Relaxed structures: amorphous Si60B40 oxynitride with 38% N

A learned potential made each cell by melting and quenching, and DFT then relaxed it at 0 K.

A cell of the glass, with its volume free (B16N22O37Si23), relaxed in r2SCAN+rVV10:
98
Lattice="10.6271 0 0 0 10.6271 0 0 0 10.6271" pbc="T T T"
Si 10.561 2.649 0.137
N 0.354 4.351 0.091
Si 5.98 4.587 0.206
B 2.903 9.397 0.436
O 5.374 0.574 0.566
N 5.11 3.2 0.749
O 7.504 4.407 0.685
Si 0.889 5.752 0.914
O 5.112 5.81 0.901
B 8.317 3.288 1.055
O 2.463 5.937 1.174
O 6.9 7.726 1.275
O 10.032 8.397 1.422
O 0.502 2.001 1.556
Si 7.161 9.36 1.617
N 3.315 9.719 1.745
Si 4.734 0.091 1.941
Si 3.877 5.846 1.965
O 0.025 6.19 2.232
B 9.831 7.291 2.206
O 8.197 10.484 2.153
N 8.589 2.938 2.36
Si 4.853 3.117 2.462
O 5.854 9.712 2.541
N 4.312 1.499 2.818
O 3.889 4.434 2.795
O 3.9 7.223 2.912
O 8.79 7.413 3.04
Si 3.12 8.661 3.024
Si 0.25 1.769 3.166
B 8.717 0.047 3.36
O 6.107 3.316 3.445
O 7.588 5.396 3.404
O 1.589 8.386 3.445
Si 7.68 3.757 3.476
N 10.11 0.322 3.662
B 8.019 6.585 3.816
N 1.838 1.66 4.01
Si 3.377 1.041 4.155
N 0.092 3.113 4.293
N 3.706 9.874 4.261
B 9.736 9.916 4.63
O 8.306 10.068 4.565
B 1.475 2.898 4.69
O 8.316 3.433 4.941
O 1.155 6.226 4.9
Si 1.015 7.863 4.874
O 7.738 7.141 5.034
B 9.651 3.49 5.178
N 10.167 8.649 5.173
B 4.3 9.333 5.31
N 2.393 3.724 5.488
O 3.986 1.515 5.593
Si 2.017 5.31 5.967
Si 8.858 7.825 5.983
O 2.095 8.356 5.997
O 3.444 6.103 6.258
O 4.641 8.558 6.269
Si 3.553 2.845 6.437
O 10.011 3.945 6.421
O 9.64 6.615 6.714
Si 3.305 7.612 6.754
O 4.899 3.631 6.884
N 8.063 8.756 7.228
O 9.828 10.593 7.229
Si 10.205 5.241 7.307
O 6.748 6.563 7.349
O 1.212 5.426 7.384
O 7.408 2.593 7.565
B 8.55 10.113 7.57
O 2.732 2.416 7.751
Si 6.026 3.406 8.046
B 7.266 7.756 7.954
O 3.06 7.846 8.298
N 1.778 10.499 8.29
B 7.081 1.514 8.437
Si 0.067 0.177 8.641
N 7.866 0.301 8.588
B 6.529 6.111 8.668
O 9.567 5.012 8.764
Si 2.16 1.484 8.926
N 5.774 1.968 8.983
Si 2.522 9.18 9.048
N 6.065 4.821 9.082
N 6.964 7.349 9.339
N 0.521 1.71 9.405
N 9.809 9.677 9.669
B 8.353 10.089 9.712
B 10.342 5.349 9.826
O 3.785 9.619 9.984
O 3.228 1.67 10.128
N 0.145 6.682 10.231
Si 4.845 1.846 10.368
N 1.679 8.854 10.519
O 8.942 2.61 10.61
B 7.087 8.066 10.552
Si 0.034 8.399 10.556
N 7.447 9.461 10.583

A cell of the glass, with its volume free (B16N24O38Si25), relaxed in r2SCAN+rVV10:
103
Lattice="10.7319 0 0 0 10.7319 0 0 0 10.7319" pbc="T T T"
Si 5.124 0.035 0.051
N 0.959 1.767 0.401
N 4.567 1.585 0.608
B 6.923 3.937 0.727
Si 1.237 0.152 0.891
N 5.765 4.811 0.912
O 2.876 8.09 0.94
B 9.35 3.391 1.004
Si 7.013 8.469 1.089
N 5.961 9.861 1.227
B 1.099 2.892 1.386
N 8.084 3.942 1.578
O 2.634 0.316 1.736
N 10.62 3.638 1.685
Si 3.466 1.724 1.867
N 2.423 3.141 1.997
N 5.96 7.538 2.047
O 0.205 10.241 1.968
Si 5.361 5.996 2.107
O 8.315 8.667 2.07
N 3.646 6.081 2.537
Si 2.914 7.742 2.513
Si 5.458 9.082 2.751
O 10.048 6.211 3.007
Si 2.822 4.554 3.054
Si 10.472 4.638 3.077
O 4.393 1.663 3.222
Si 7.613 3.967 3.225
N 1.386 8.039 3.245
O 3.937 8.854 3.211
O 6.459 5.299 3.447
Si 0.506 9.568 3.435
B 5.044 2.799 3.597
O 6.456 2.826 3.588
N 1.327 5.057 3.696
Si 8.222 8.822 3.696
N 4.262 3.989 3.927
N 6.626 9.601 3.922
N 9.117 3.922 4.02
Si 0.592 6.702 4.029
N 9.699 9.543 4.276
O 1.39 10.674 4.278
O 10.683 2.196 4.578
O 8.024 7.481 4.623
Si 5.32 5.07 4.732
B 9.555 2.896 4.939
B 6.404 10.602 4.914
O 4.893 6.568 5.11
O 7.414 0.72 5.283
Si 0.808 1.019 5.34
O 5.195 0.065 5.541
N 0.183 7.091 5.539
B 9.645 9.836 5.721
O 6.051 4.314 5.96
O 1.956 1.841 6.11
O 8.893 2.656 6.105
Si 8.17 7.571 6.252
N 10.501 0.135 6.371
B 4.398 10.134 6.424
O 4.35 2.751 6.461
B 10.382 6.269 6.501
Si 5.112 7.348 6.541
O 4.391 8.78 6.548
Si 7.811 1.565 6.619
B 5.642 3.142 6.577
N 8.664 9.185 6.601
O 6.67 7.448 6.892
O 9.044 6.409 6.964
Si 3.225 1.748 7.086
O 0.339 5.195 7.074
O 3.593 0.174 7.221
O 6.541 2.367 7.235
B 9.995 0.647 7.64
O 4.405 6.353 7.581
N 8.528 0.614 7.811
B 8.581 9.89 7.882
O 2.945 2.401 8.538
Si 0.814 4.746 8.514
O 0.434 3.223 8.739
O 0.437 7.595 8.726
O 10.727 0.879 8.76
N 2.515 4.874 8.774
B 3.323 3.676 8.945
Si 3.464 6.312 8.877
O 2.852 7.774 9.082
N 9.068 9.325 9.129
O 5.88 0.814 9.507
N 4.62 3.742 9.58
Si 10.67 8.886 9.647
B 10.542 6.796 9.719
Si 10.687 2.138 9.8
O 0.011 5.474 9.751
B 8.67 8.252 10.005
Si 5.469 2.314 10.092
O 3.988 9.871 10.075
O 4.397 6.093 10.203
O 7.357 7.989 10.331
Si 2.768 8.858 10.266
N 1.275 9.741 10.293
B 4.932 4.872 10.443
O 9.345 2.708 10.547
O 6.874 3.012 10.476
N 9.83 7.653 10.637

A cell of the glass, with its volume free (B16N22O37Si23), relaxed in r2SCAN+rVV10:
98
Lattice="10.6369 0 0 0 10.6369 0 0 0 10.6369" pbc="T T T"
O 10.311 1.024 0.096
N 4.151 8.796 0.097
N 10.3 6.115 0.338
N 3.507 3.834 0.358
B 0.882 5.238 0.54
O 8.818 3.088 0.749
Si 7.52 4.04 0.792
Si 4.9 10.097 0.818
Si 8.782 6.828 0.926
O 6.538 9.912 0.864
Si 9.487 1.712 1.29
O 6.255 3.196 1.439
B 2.655 3.821 1.533
Si 4.805 3.941 1.503
N 7.706 5.587 1.55
N 1.244 4.265 1.586
O 5.233 5.502 1.64
N 8.765 8.436 1.738
B 6.412 6.086 1.987
Si 7.653 9.781 2.032
N 8.522 0.625 2.194
O 1.839 10.264 2.405
N 4.347 10.505 2.395
N 3.613 3.514 2.632
O 6.27 7.234 2.693
B 3.022 0.271 2.788
N 10.275 2.114 2.767
B 9.659 8.291 2.867
Si 0.431 3.613 3.045
O 9.707 6.975 3.228
B 9.212 1.245 3.341
B 0.991 9.987 3.441
N 6.736 9.418 3.523
N 10.369 9.282 3.598
B 6.799 7.977 3.686
O 2.913 1.2 3.824
O 10.052 4.642 3.773
Si 5.313 10.411 3.842
O 1.612 3.57 4.132
O 6.03 1.188 4.19
Si 3.185 3.924 4.224
O 3.653 5.471 4.361
Si 10.397 6.091 4.394
O 1.301 6.677 4.445
O 8.785 1.138 4.617
O 7.332 7.304 4.791
N 1.263 10.198 4.877
B 0.096 9.37 5.047
N 4.098 10.043 5.104
Si 2.688 0.381 5.237
Si 7.281 1.471 5.158
O 7.153 3.072 5.349
B 4.065 6.312 5.337
B 1.967 7.19 5.55
N 3.372 7.591 5.489
O 3.565 3.374 5.722
B 4.27 8.727 5.653
O 9.843 6.253 5.906
Si 6.431 7.204 6.12
O 5.579 8.594 6.092
N 5.171 6.04 6.214
N 10.204 8.742 6.199
B 7.709 3.531 6.506
O 7.197 0.669 6.559
O 2.476 1.272 6.585
O 1.045 3.654 6.616
O 9.048 3.344 6.662
B 10.503 7.272 6.666
Si 2.478 2.887 6.837
O 1.322 7.135 6.762
O 6.873 4.017 7.443
Si 10.359 3.599 7.54
N 6.885 6.86 7.751
Si 9.911 9.158 7.782
Si 5.204 6.286 7.922
Si 7.4 0.089 8.049
N 8.231 9.244 8.143
N 9.985 7.411 8.268
O 2.826 3.276 8.366
O 10.079 4.901 8.43
O 0.036 2.365 8.535
O 4.245 7.529 8.488
O 0.055 10.37 8.492
Si 8.125 7.605 8.617
O 5.964 0.033 8.785
Si 6.042 3.838 8.797
O 8.408 1.109 8.853
N 4.724 4.972 8.855
O 5.512 2.345 8.97
Si 10.01 1.061 9.152
Si 0.116 6.092 9.282
B 5.354 1.08 9.448
Si 3.12 4.451 9.47
B 4.206 8.182 9.617
O 7.121 4.292 9.895
N 1.669 5.437 9.872
O 8.018 7.244 10.161
O 4.646 0.837 10.569

A cell of the glass, with its volume free (B16N24O38Si25), relaxed in r2SCAN+rVV10:
103
Lattice="11.1086 0 0 0 11.1086 0 0 0 11.1086" pbc="T T T"
B 5.727 4.203 0.322
O 9.173 4.882 0.292
O 8.514 2.372 0.457
O 11.097 2.997 0.528
O 4.313 0.318 0.588
O 2.479 3.681 0.843
O 4.711 8.229 0.782
Si 9.64 3.482 0.916
O 3.482 6.217 0.945
O 2.24 9.836 0.913
O 9.616 7.378 1.101
N 7.02 0.564 1.269
B 8.233 1.328 1.288
O 5.022 4.207 1.414
Si 8.079 7.831 1.399
B 4.075 7.306 1.55
Si 3.432 4.702 1.553
B 1.143 9.479 1.61
O 11.087 10.23 1.581
O 8.016 9.298 2.084
N 9.256 1.171 2.414
O 7.441 6.806 2.485
O 1.164 8.355 2.454
Si 7.012 10.509 2.548
O 9.524 3.646 2.57
Si 10.769 0.239 2.702
O 5.517 9.917 2.757
N 0.991 1.212 3.017
N 4.117 7.456 2.987
O 3.148 4.867 3.135
B 9.36 2.482 3.223
B 2.023 0.929 3.72
Si 5.072 8.695 3.714
B 7.353 7.117 3.812
O 7.53 0.072 3.931
B 8.844 0.583 3.944
Si 3.421 6.219 3.985
Si 1.104 8.088 4.053
N 10.027 10.743 4.12
O 6.41 7.993 4.267
O 3.033 0.55 4.467
N 9.105 2.045 4.542
O 1.991 6.803 4.505
O 1.739 9.445 4.693
N 8.194 6.569 4.82
N 10.657 8.034 4.814
O 4.312 9.339 4.998
O 4.468 5.809 5.149
Si 10.139 9.627 5.347
Si 3 10.214 5.303
Si 9.79 6.697 5.402
O 10.701 5.335 5.452
Si 9.568 2.308 6.128
O 8.686 9.631 6.121
Si 7.552 6.476 6.417
O 11.032 2.983 6.523
N 6.709 4.909 6.643
Si 5.194 5.775 6.594
O 0.054 10.021 6.583
O 8.86 3.752 6.82
Si 10.517 4.511 6.849
N 6.089 7.235 6.912
O 9.164 1.027 6.96
N 2.916 10.644 6.967
N 9.126 6.67 7.057
B 3.893 0.478 7.228
B 7.391 3.839 7.244
N 4.872 1.284 7.317
Si 8.621 10.652 7.401
O 4.022 5.64 7.675
O 2.918 8.151 7.829
B 10.97 9.925 7.945
N 7.142 10.93 8.136
N 7.001 2.864 8.183
B 6.105 7.759 8.232
Si 6.247 1.303 8.255
N 10.892 5.443 8.251
B 9.752 6.421 8.333
Si 2.492 9.637 8.342
O 9.736 10.127 8.49
Si 3.578 6.888 8.636
N 7.311 8.495 8.693
O 0.92 9.621 8.727
B 6.847 9.875 9.07
N 5.063 7.553 9.243
O 2.351 6.234 9.429
Si 1.02 5.313 9.514
B 6.502 3.007 9.589
O 1.392 3.759 9.63
N 9.205 6.918 9.566
B 7.988 7.714 9.748
O 3.246 10.174 9.65
N 6.034 1.65 9.929
N 6.385 4.2 10.324
N 6.078 10.031 10.259
Si 5.699 8.382 10.638
N 1.895 1.231 10.709
O 0.329 5.988 10.826
Si 1.483 2.767 10.97
Si 9.874 6.29 11.037
N 7.278 7.715 11.015
Si 2.837 11.063 11.031
Si 5.812 0.437 11.085

A cell of the glass, with its volume free (B16N22O37Si23), relaxed in r2SCAN+rVV10:
98
Lattice="10.8255 0 0 0 10.8255 0 0 0 10.8255" pbc="T T T"
O 7.754 2.37 0.085
O 3.461 5.71 0.178
O 9.568 9.85 0.198
N 2.283 0.766 0.404
N 7.404 5.925 0.356
Si 0.946 1.76 0.535
Si 6.202 10.107 0.589
B 5.362 3.29 1.163
B 1.532 3.658 1.324
B 3.671 4.963 1.3
N 7.427 0.091 1.543
O 5.275 9.166 1.542
Si 7.612 1.805 1.626
N 8.37 8.272 1.586
N 5.014 4.584 1.74
Si 8.857 9.936 1.718
Si 7.521 6.855 1.85
N 0.628 2.664 1.984
N 2.524 4.432 2.032
N 6.222 2.627 2.177
B 5.042 8.024 2.222
O 9.008 2.181 2.358
O 6 7.069 2.385
O 3.786 7.798 2.729
B 10.272 2.555 2.788
O 9.935 10.335 2.806
O 8.309 6.005 2.997
Si 5.617 3.848 3.232
Si 2.864 4.292 3.731
B 3.144 7.268 3.789
O 4.248 3.467 4.036
O 10.281 2.818 4.143
B 10.131 10.371 4.185
O 6.64 4.55 4.275
N 3.069 5.895 4.311
Si 7.704 5.769 4.479
O 1.706 3.58 4.606
N 2.344 8.051 4.742
B 1.45 9.087 4.685
N 0.514 9.948 4.72
O 9.033 0.025 4.881
B 0.408 3.351 4.944
O 6.956 7.141 4.981
O 0.538 6.222 5.477
O 8.864 5.512 5.581
Si 2.124 6.549 5.595
B 8.985 0.78 5.999
O 4.844 8.465 6.017
O 10.765 3.781 6.174
Si 10.305 5.318 6.303
Si 6.049 7.442 6.286
O 7.75 1.303 6.367
N 4.528 0.333 6.672
O 10.129 1.054 6.714
O 5.72 5.92 6.844
O 7.301 3.857 7.109
Si 4.257 9.589 7.097
N 2.72 6.357 7.208
O 2.725 9.108 7.332
B 5.135 1.183 7.425
Si 7.494 2.32 7.6
O 9.238 8.019 7.613
N 6.861 8.121 7.608
B 10.205 1.786 7.866
B 2.93 5.02 7.85
Si 6.666 5.11 7.874
O 10.437 5.761 7.861
B 8.054 7.404 7.869
O 1.848 4.27 8.147
N 5.827 2.108 8.195
O 4.14 4.466 8.233
Si 2.399 7.771 8.181
O 0.629 2.043 8.404
N 8.955 2.218 8.511
N 7.896 6.085 8.514
Si 10.343 7.248 8.532
O 0.854 8.055 8.506
O 4.822 9.278 8.618
O 3.304 2.135 9.027
Si 1.773 2.957 9.103
Si 6.026 8.344 9.103
Si 4.775 3.211 9.162
O 6.161 4.555 9.437
O 3.041 7.511 9.624
N 5.365 6.882 9.924
Si 8.695 5.701 10.047
Si 9.153 2.634 10.15
N 9.611 7.167 10.093
O 9.429 4.273 10.226
B 3.966 6.697 10.191
N 7.074 9.102 10.204
B 6.26 5.817 10.317
O 5.052 0.238 10.736
Si 3.753 1.267 10.7
O 10.265 1.603 10.727
N 1.507 3.342 10.713
Si 8.69 8.509 10.722
N 4.685 2.787 10.822

A cell of the glass, with its volume free (B16N24O38Si25), relaxed in r2SCAN+rVV10:
103
Lattice="11.0072 0 0 0 11.0072 0 0 0 11.0072" pbc="T T T"
Si 2.411 1.154 0.055
O 5.653 3.616 0.079
O 3.204 4.518 0.06
O 1.343 6.032 0.169
O 6.466 1.175 0.347
O 3.884 1.699 0.313
Si 8.652 8.755 0.405
O 8.288 10.39 0.435
O 7.182 7.994 0.551
N 5.187 6.307 0.713
Si 4.641 4.67 0.757
Si 1.99 7.29 0.965
Si 7.314 0.276 1.39
O 1.539 1.531 1.37
Si 0.064 0.854 1.457
O 0.92 8.243 1.655
N 9.296 8.545 2
O 10.03 1.914 2.079
O 2.935 6.738 2.157
Si 4.539 6.941 2.206
O 6.369 10.246 2.188
O 4.383 4.236 2.31
O 4.858 8.523 2.338
O 0.059 10.573 2.417
B 6.164 8.948 2.504
Si 10.837 8.984 2.592
N 7.842 1.269 2.798
B 8.437 7.753 2.852
B 9.228 1.667 3.177
N 7.066 8.016 3.173
O 9.057 6.673 3.43
B 6.816 1.795 3.597
B 4.453 4.74 3.581
N 5.029 6.101 3.662
N 5.867 2.365 4.242
O 0.027 8.783 4.214
Si 6.27 7.06 4.39
N 9.729 1.821 4.522
N 3.881 3.878 4.67
N 0.701 4.479 4.709
B 8.731 6.225 4.689
B 4.795 2.792 5.047
B 0.199 5.78 4.956
O 1.069 6.833 4.984
O 7.419 6.17 5.124
Si 10.788 3.037 5.22
B 0.662 8.129 5.236
N 1.406 2.361 5.399
Si 2.254 3.85 5.356
N 5.673 8.349 5.354
N 9.83 5.882 5.477
B 5.958 9.758 5.549
O 7.061 10.507 5.543
B 9.876 0.76 5.654
N 0.196 0.226 5.751
B 1.369 1.055 5.845
B 4.423 8.698 5.947
N 4.622 10.18 6.027
N 4.574 2.126 6.438
O 3.507 7.853 6.392
Si 3.887 0.582 6.502
N 0.989 8.656 6.578
N 2.285 0.325 6.729
N 9.797 3.397 6.666
N 9.086 0.57 6.805
O 2.424 4.445 6.873
Si 7.465 0.218 6.996
Si 9.788 5.071 6.982
Si 0.852 10.311 7.025
N 7.164 1.835 7.381
Si 2.323 8.019 7.486
O 0.156 5.634 7.628
O 8.247 8.258 7.624
Si 5.727 2.618 7.714
Si 8.894 2.269 7.761
O 6.066 4.229 7.911
Si 1.638 5.212 8.043
N 8.639 5.737 8.048
B 7.124 8.737 8.224
N 6.688 10.111 8.16
O 2.333 6.651 8.309
O 0.348 10.537 8.538
O 2.698 9.176 8.564
Si 7.432 4.714 8.745
Si 8.914 7.264 8.743
O 10.086 1.83 8.838
O 8.273 3.376 8.975
O 5.099 1.988 9.087
N 6.138 8.129 9.188
B 5.741 9.551 9.16
O 1.592 4.426 9.434
Si 0.145 0.859 9.469
O 1.61 1.593 9.71
O 4.706 10.047 9.882
O 7.001 5.707 9.96
N 9.369 7.984 10.102
Si 3.197 9.427 10.095
B 2.036 5.001 10.592
Si 6.303 7.032 10.588
Si 5.314 2.076 10.692
O 2.974 8.063 10.917
O 2.442 10.538 10.95
O 10.69 0.397 10.956
